Relaxed structures from a DFT study of the reaction Ge2H6(g) → GeH3* + GeH3* (dissociative adsorption; GeH3 goes to the Si atom and GeH3 to the P atom) at the two atoms of one dimer (bare Si and bare P) on otherwise H-covered Si(001)-2×1

They can include metastable forms and reference structures, such as a clean host or a free molecule. Learned potentials proposed many of the starting structures, and made any amorphous part.

A slab (Ge2H52PSi111, net moment 1 μB), relaxed in r2SCAN+rVV10 with the first 64 atoms held:
166
Lattice="15.3748 0 0 0 15.3748 0 0 0 27.5" pbc="T T F"
H 1.922 0.789 6
H 5.766 0.789 6
H 9.609 0.789 6
H 13.453 0.789 6
H 1.922 3.055 6
H 5.766 3.055 6
H 9.609 3.055 6
H 13.453 3.055 6
H 1.922 4.633 6
H 5.766 4.633 6
H 9.609 4.633 6
H 13.453 4.633 6
H 1.922 6.899 6
H 5.766 6.899 6
H 9.609 6.899 6
H 13.453 6.899 6
H 1.922 8.476 6
H 5.766 8.476 6
H 9.609 8.476 6
H 13.453 8.476 6
H 1.922 10.742 6
H 5.766 10.742 6
H 9.609 10.742 6
H 13.453 10.742 6
H 1.922 12.32 6
H 5.766 12.32 6
H 9.609 12.32 6
H 13.453 12.32 6
H 1.922 14.586 6
H 5.766 14.586 6
H 9.609 14.586 6
H 13.453 14.586 6
Si 1.922 1.922 6.968
Si 5.766 1.922 6.968
Si 9.609 1.922 6.968
Si 13.453 1.922 6.968
Si 1.922 5.766 6.968
Si 5.766 5.766 6.968
Si 9.609 5.766 6.968
Si 13.453 5.766 6.968
Si 1.922 9.609 6.968
Si 5.766 9.609 6.968
Si 9.609 9.609 6.968
Si 13.453 9.609 6.968
Si 1.922 13.453 6.968
Si 5.766 13.453 6.968
Si 9.609 13.453 6.968
Si 13.453 13.453 6.968
Si 0 1.922 8.327
Si 3.844 1.922 8.327
Si 7.687 1.922 8.327
Si 11.531 1.922 8.327
Si 0 5.766 8.327
Si 3.844 5.766 8.327
Si 7.687 5.766 8.327
Si 11.531 5.766 8.327
Si 0 9.609 8.327
Si 3.844 9.609 8.327
Si 7.687 9.609 8.327
Si 11.531 9.609 8.327
Si 0 13.453 8.327
Si 3.844 13.453 8.327
Si 7.687 13.453 8.327
Si 11.531 13.453 8.327
Si 3.879 0 9.685
Si 7.658 0 9.687
Si 11.567 0 9.683
Si 15.344 0 9.685
Si 3.878 3.845 9.687
Si 7.65 3.842 9.683
Si 11.568 3.842 9.68
Si 15.338 3.846 9.688
Si 3.875 7.687 9.686
Si 7.646 7.687 9.678
Si 11.563 7.687 9.681
Si 15.346 7.688 9.681
Si 3.878 11.529 9.688
Si 7.65 11.532 9.683
Si 11.567 11.532 9.68
Si 15.339 11.528 9.689
Si 9.611 3.829 10.943
Si 9.6 7.687 10.942
Si 9.61 11.546 10.944
Si 1.924 0 10.959
Si 9.615 -0.001 10.96
Si 1.921 3.845 10.96
Si 1.922 7.687 10.963
Si 1.921 11.529 10.961
Si 5.768 -0.001 11.129
Si 13.454 0 11.125
Si 5.768 3.848 11.135
Si 13.445 3.85 11.134
Si 5.765 7.687 11.13
Si 13.457 7.687 11.116
Si 5.768 11.527 11.136
Si 13.445 11.525 11.134
Si 9.603 5.758 12.239
Si 9.602 9.617 12.24
Si 1.925 1.922 12.275
Si 9.617 1.921 12.273
Si 1.921 5.765 12.279
Si 1.921 9.609 12.28
Si 1.924 13.452 12.275
Si 9.616 13.453 12.275
Si 5.769 1.922 12.532
Si 13.455 1.923 12.527
Si 5.769 5.775 12.541
Si 13.441 5.783 12.534
Si 5.767 9.599 12.542
Si 13.441 9.592 12.534
Si 5.769 13.452 12.534
Si 13.454 13.452 12.526
Si 11.383 5.839 13.743
Si 11.383 9.536 13.743
Si 0.11 1.922 13.766
Si 3.736 1.923 13.771
Si 7.806 1.92 13.765
Si 11.428 1.941 13.77
Si 0.1 5.765 13.767
Si 3.732 5.767 13.781
Si 7.819 5.752 13.763
Si 0.1 9.609 13.768
Si 3.732 9.607 13.784
Si 7.818 9.625 13.762
Si 11.428 13.434 13.77
Si 0.11 13.453 13.766
Si 3.735 13.452 13.771
Si 7.806 13.454 13.769
Si 8.589 7.689 14.856
Si 0.717 0 14.987
Si 3.125 0 14.989
Si 8.415 0.001 14.986
Si 10.823 0 14.986
Si 0.712 3.844 14.988
Si 3.121 3.843 14.994
Si 8.425 3.836 14.987
Si 10.83 3.889 14.98
Si 0.696 7.687 14.986
Si 3.096 7.685 14.99
P 10.901 7.687 15.043
Si 0.711 11.531 14.988
Si 3.12 11.533 14.995
Si 8.427 11.538 14.989
Si 10.832 11.486 14.98
H 5.868 5.981 16.094
H 5.86 9.482 16.162
H 0.18 0 16.38
H 3.659 0 16.384
H 7.879 0.002 16.38
H 11.355 0.001 16.381
H 0.176 3.842 16.381
H 3.652 3.841 16.389
H 7.886 3.826 16.377
H 11.368 3.891 16.373
H 0.165 7.686 16.381
H 3.59 7.68 16.4
H 0.173 11.533 16.381
H 3.649 11.539 16.391
H 7.892 11.537 16.382
H 11.37 11.484 16.373
Ge 6.173 6.504 17.499
Ge 6.042 8.907 17.567
H 7.568 6.028 17.889
H 7.316 9.496 18.164
H 4.849 9.347 18.411
H 5.154 5.885 18.454

A slab (Ge2H52PSi111, net moment 1 μB), relaxed in r2SCAN+rVV10 with the first 64 atoms held:
166
Lattice="15.3748 0 0 0 15.3748 0 0 0 27.5" pbc="T T F"
H 1.922 0.789 6
H 5.766 0.789 6
H 9.609 0.789 6
H 13.453 0.789 6
H 1.922 3.055 6
H 5.766 3.055 6
H 9.609 3.055 6
H 13.453 3.055 6
H 1.922 4.633 6
H 5.766 4.633 6
H 9.609 4.633 6
H 13.453 4.633 6
H 1.922 6.899 6
H 5.766 6.899 6
H 9.609 6.899 6
H 13.453 6.899 6
H 1.922 8.476 6
H 5.766 8.476 6
H 9.609 8.476 6
H 13.453 8.476 6
H 1.922 10.742 6
H 5.766 10.742 6
H 9.609 10.742 6
H 13.453 10.742 6
H 1.922 12.32 6
H 5.766 12.32 6
H 9.609 12.32 6
H 13.453 12.32 6
H 1.922 14.586 6
H 5.766 14.586 6
H 9.609 14.586 6
H 13.453 14.586 6
Si 1.922 1.922 6.968
Si 5.766 1.922 6.968
Si 9.609 1.922 6.968
Si 13.453 1.922 6.968
Si 1.922 5.766 6.968
Si 5.766 5.766 6.968
Si 9.609 5.766 6.968
Si 13.453 5.766 6.968
Si 1.922 9.609 6.968
Si 5.766 9.609 6.968
Si 9.609 9.609 6.968
Si 13.453 9.609 6.968
Si 1.922 13.453 6.968
Si 5.766 13.453 6.968
Si 9.609 13.453 6.968
Si 13.453 13.453 6.968
Si 0 1.922 8.327
Si 3.844 1.922 8.327
Si 7.687 1.922 8.327
Si 11.531 1.922 8.327
Si 0 5.766 8.327
Si 3.844 5.766 8.327
Si 7.687 5.766 8.327
Si 11.531 5.766 8.327
Si 0 9.609 8.327
Si 3.844 9.609 8.327
Si 7.687 9.609 8.327
Si 11.531 9.609 8.327
Si 0 13.453 8.327
Si 3.844 13.453 8.327
Si 7.687 13.453 8.327
Si 11.531 13.453 8.327
Si 3.879 0 9.686
Si 7.658 0 9.688
Si 11.564 0 9.686
Si 15.343 0 9.686
Si 3.878 3.845 9.687
Si 7.65 3.842 9.683
Si 11.568 3.841 9.679
Si 15.339 3.846 9.688
Si 3.875 7.687 9.686
Si 7.647 7.687 9.677
Si 11.563 7.687 9.68
Si 15.347 7.687 9.681
Si 3.878 11.53 9.687
Si 7.65 11.533 9.682
Si 11.568 11.533 9.679
Si 15.339 11.529 9.688
Si 9.611 3.827 10.942
Si 9.6 7.687 10.941
Si 9.611 11.548 10.942
Si 1.924 0 10.96
Si 9.613 0 10.967
Si 1.922 3.845 10.96
Si 1.922 7.687 10.962
Si 1.922 11.53 10.96
Si 5.769 0 11.132
Si 13.452 0 11.128
Si 5.767 3.848 11.136
Si 13.446 3.848 11.132
Si 5.765 7.687 11.127
Si 13.457 7.687 11.115
Si 5.768 11.527 11.136
Si 13.446 11.527 11.132
Si 9.604 5.755 12.235
Si 9.604 9.619 12.235
Si 1.924 1.923 12.275
Si 9.614 1.924 12.28
Si 1.922 5.766 12.279
Si 1.922 9.609 12.279
Si 1.924 13.452 12.275
Si 9.614 13.451 12.28
Si 5.77 1.924 12.536
Si 13.453 1.924 12.529
Si 5.768 5.776 12.54
Si 13.443 5.78 12.53
Si 5.768 9.599 12.539
Si 13.443 9.595 12.529
Si 5.77 13.451 12.536
Si 13.453 13.451 12.529
Si 11.386 5.837 13.737
Si 11.386 9.538 13.736
Si 0.11 1.923 13.767
Si 3.735 1.924 13.772
Si 7.804 1.926 13.777
Si 11.426 1.944 13.775
Si 0.101 5.765 13.766
Si 3.733 5.77 13.782
Si 7.82 5.754 13.755
Si 0.1 9.61 13.765
Si 3.733 9.605 13.781
Si 7.819 9.621 13.755
Si 7.804 13.449 13.777
Si 11.426 13.432 13.775
Si 0.11 13.452 13.767
Si 3.735 13.452 13.772
Si 8.601 7.688 14.837
Si 0.717 0 14.987
Si 3.125 0 14.989
Si 8.413 0 14.99
Si 10.822 0 14.989
Si 0.713 3.845 14.988
Si 3.123 3.844 14.994
Si 8.421 3.849 14.996
Si 10.828 3.895 14.985
Si 0.695 7.688 14.983
Si 3.095 7.688 14.993
P 10.913 7.688 15.03
Si 0.713 11.53 14.988
Si 3.123 11.531 14.993
Si 8.421 11.526 14.996
Si 10.829 11.48 14.984
H 0.18 0 16.38
H 3.659 0 16.384
H 7.881 0 16.386
H 11.353 0 16.384
H 0.176 3.844 16.381
H 3.655 3.843 16.389
H 7.878 3.864 16.387
H 11.37 3.899 16.377
H 0.161 7.687 16.376
H 3.578 7.689 16.404
H 0.176 11.531 16.381
H 3.654 11.533 16.388
H 7.88 11.508 16.387
H 11.37 11.476 16.376
H 6.032 6.362 16.565
H 6.063 8.831 16.7
Ge 6.293 7.547 17.497
H 9.286 6.26 17.869
H 9.3 8.732 18.028
Ge 8.526 7.472 18.399
H 5.255 7.497 18.619
H 8.461 7.373 19.924

A slab (Ge2H52PSi111, net moment 1 μB), relaxed in r2SCAN+rVV10 with the first 64 atoms held:
166
Lattice="15.3748 0 0 0 15.3748 0 0 0 27.5" pbc="T T F"
H 1.922 0.789 6
H 5.766 0.789 6
H 9.609 0.789 6
H 13.453 0.789 6
H 1.922 3.055 6
H 5.766 3.055 6
H 9.609 3.055 6
H 13.453 3.055 6
H 1.922 4.633 6
H 5.766 4.633 6
H 9.609 4.633 6
H 13.453 4.633 6
H 1.922 6.899 6
H 5.766 6.899 6
H 9.609 6.899 6
H 13.453 6.899 6
H 1.922 8.476 6
H 5.766 8.476 6
H 9.609 8.476 6
H 13.453 8.476 6
H 1.922 10.742 6
H 5.766 10.742 6
H 9.609 10.742 6
H 13.453 10.742 6
H 1.922 12.32 6
H 5.766 12.32 6
H 9.609 12.32 6
H 13.453 12.32 6
H 1.922 14.586 6
H 5.766 14.586 6
H 9.609 14.586 6
H 13.453 14.586 6
Si 1.922 1.922 6.968
Si 5.766 1.922 6.968
Si 9.609 1.922 6.968
Si 13.453 1.922 6.968
Si 1.922 5.766 6.968
Si 5.766 5.766 6.968
Si 9.609 5.766 6.968
Si 13.453 5.766 6.968
Si 1.922 9.609 6.968
Si 5.766 9.609 6.968
Si 9.609 9.609 6.968
Si 13.453 9.609 6.968
Si 1.922 13.453 6.968
Si 5.766 13.453 6.968
Si 9.609 13.453 6.968
Si 13.453 13.453 6.968
Si 0 1.922 8.327
Si 3.844 1.922 8.327
Si 7.687 1.922 8.327
Si 11.531 1.922 8.327
Si 0 5.766 8.327
Si 3.844 5.766 8.327
Si 7.687 5.766 8.327
Si 11.531 5.766 8.327
Si 0 9.609 8.327
Si 3.844 9.609 8.327
Si 7.687 9.609 8.327
Si 11.531 9.609 8.327
Si 0 13.453 8.327
Si 3.844 13.453 8.327
Si 7.687 13.453 8.327
Si 11.531 13.453 8.327
Si 3.879 0 9.685
Si 7.658 0 9.687
Si 11.566 0 9.684
Si 15.343 0 9.685
Si 3.878 3.845 9.688
Si 7.651 3.843 9.683
Si 11.568 3.842 9.68
Si 15.339 3.846 9.689
Si 3.875 7.687 9.686
Si 7.647 7.687 9.678
Si 11.562 7.687 9.682
Si 15.345 7.687 9.681
Si 3.878 11.53 9.687
Si 7.65 11.533 9.682
Si 11.568 11.533 9.679
Si 15.339 11.529 9.688
Si 9.612 3.829 10.944
Si 9.6 7.685 10.944
Si 9.611 11.546 10.942
Si 1.924 0.001 10.959
Si 1.922 3.846 10.961
Si 1.922 7.687 10.962
Si 1.921 11.53 10.959
Si 9.614 15.373 10.963
Si 5.768 0 11.129
Si 13.453 0 11.127
Si 5.768 3.849 11.135
Si 13.446 3.85 11.134
Si 5.766 7.686 11.128
Si 13.456 7.686 11.117
Si 5.767 11.528 11.134
Si 13.446 11.526 11.133
Si 9.603 5.756 12.243
Si 9.602 9.617 12.237
Si 1.924 1.923 12.275
Si 9.616 1.922 12.274
Si 1.923 5.766 12.281
Si 1.92 9.609 12.277
Si 1.924 13.453 12.275
Si 9.614 13.451 12.277
Si 5.768 1.923 12.531
Si 13.453 1.924 12.529
Si 5.771 5.776 12.542
Si 13.441 5.781 12.536
Si 5.768 9.6 12.536
Si 13.442 9.594 12.532
Si 5.77 13.452 12.533
Si 13.453 13.451 12.529
Si 11.384 5.839 13.747
Si 11.384 9.537 13.739
Si 0.11 1.923 13.767
Si 3.736 1.924 13.772
Si 7.804 1.922 13.765
Si 11.426 1.943 13.772
Si 0.103 5.767 13.769
Si 3.734 5.771 13.783
Si 7.82 5.757 13.766
Si 0.101 9.609 13.767
Si 3.732 9.608 13.775
Si 7.817 9.62 13.756
Si 11.426 13.433 13.773
Si 0.11 13.453 13.767
Si 3.735 13.453 13.77
Si 7.803 13.45 13.773
Si 8.592 7.693 14.857
Si 0.717 0.001 14.987
Si 3.126 0.001 14.989
Si 8.412 0.001 14.986
Si 10.821 0 14.986
Si 0.714 3.845 14.989
Si 3.124 3.845 14.995
Si 8.419 3.837 14.99
Si 10.827 3.889 14.987
Si 0.702 7.689 14.987
Si 3.105 7.691 14.994
P 10.906 7.692 15.038
Si 0.714 11.531 14.987
Si 3.123 11.532 14.99
Si 8.42 11.529 14.992
Si 10.827 11.482 14.982
H 5.906 5.967 16.301
H 0.181 0 16.38
H 3.66 0 16.383
H 7.877 0.002 16.38
H 11.351 0.001 16.382
H 0.177 3.842 16.382
H 3.654 3.842 16.39
H 7.866 3.821 16.376
H 11.367 3.884 16.379
H 0.167 7.69 16.38
H 3.605 7.702 16.399
H 0.178 11.532 16.381
H 3.656 11.532 16.385
H 7.879 11.512 16.383
H 11.367 11.48 16.374
H 6.211 8.265 17.164
H 9.42 5.917 17.389
Ge 6.241 6.787 17.547
Ge 8.372 6.161 18.47
H 5.14 6.54 18.579
H 8.218 4.88 19.286
H 8.878 7.268 19.388
